Relaxed surfaces of KBaUNiO6 (P4/nmm)

Miller indices refer to the conventional cell with roughly a = 5.7 Å, c = 8.5 Å. A slab's termination, or an adsorbate's site, needn't be the most stable one. Unless it was free, the lattice is the bulk crystal's, which may come from another functional.

A (001) slab (2 Ba, 2 K, 2 Ni, 12 O and 2 U atoms), relaxed in r2SCAN:
20
Lattice="5.6665 0 0 0 5.6665 0 0 0 24.301" pbc="T T F"
O 1.414 1.418 6.66
K 1.415 4.252 6.678
U 1.419 1.419 8.535
O 2.901 2.948 8.728
O 5.527 2.986 8.739
Ni 4.252 4.252 8.702
O 2.978 5.518 8.732
O 5.603 5.557 8.745
O 1.426 1.421 10.493
Ba 4.252 1.418 10.869
Ba 1.415 4.25 10.926
O 4.243 4.245 11.307
O 0.067 0.107 13.054
O 2.693 0.152 13.069
Ni 1.416 1.415 13.099
O 0.138 2.678 13.064
O 2.763 2.723 13.075
U 4.248 4.248 13.267
K 4.252 1.415 15.123
O 4.254 4.252 15.142

A (001) slab with H added as an adsorbate (2 Ba, 1 H, 2 K, 2 Ni, 12 O and 2 U atoms, net moment 1 μB), relaxed in r2SCAN with the first 8 atoms held:
21
Lattice="5.6665 0 0 0 5.6665 0 0 0 24.301" pbc="T T F"
O 1.414 1.418 6.66
K 1.415 4.252 6.678
U 1.419 1.419 8.535
O 2.901 2.948 8.728
O 5.527 2.986 8.739
Ni 4.252 4.252 8.702
O 2.978 5.518 8.732
O 5.603 5.557 8.745
O 1.425 1.421 10.508
Ba 4.254 1.417 10.846
Ba 1.418 4.252 10.896
O 4.225 4.249 11.207
O 0.046 0.073 13.112
O 2.784 0.073 13.15
Ni 1.417 1.418 13.13
O 0.046 2.762 13.111
O 2.784 2.762 13.154
U 4.254 4.25 13.221
K 4.179 1.418 15.129
O 4.423 4.251 15.482
H 5.359 4.253 15.717

A (001) slab with H added as an adsorbate (2 Ba, 1 H, 2 K, 2 Ni, 12 O and 2 U atoms, net moment 1 μB), relaxed in r2SCAN with the first 8 atoms held:
21
Lattice="5.6665 0 0 0 5.6665 0 0 0 24.301" pbc="T T F"
O 1.414 1.418 6.66
K 1.415 4.252 6.678
U 1.419 1.419 8.535
O 2.901 2.948 8.728
O 5.527 2.986 8.739
Ni 4.252 4.252 8.702
O 2.978 5.518 8.732
O 5.603 5.557 8.745
O 1.432 1.438 10.494
Ba 1.388 4.265 10.846
Ba 4.262 1.365 10.875
O 4.066 4.052 11.399
O 0.146 5.609 12.864
O 2.778 0.16 13.166
Ni 1.277 1.315 13.235
O 5.494 2.531 13.244
U 4.245 4.279 13.354
O 2.362 2.808 13.642
H 1.664 3.416 13.931
O 4.386 4.442 15.226
K 4.081 1.46 15.329
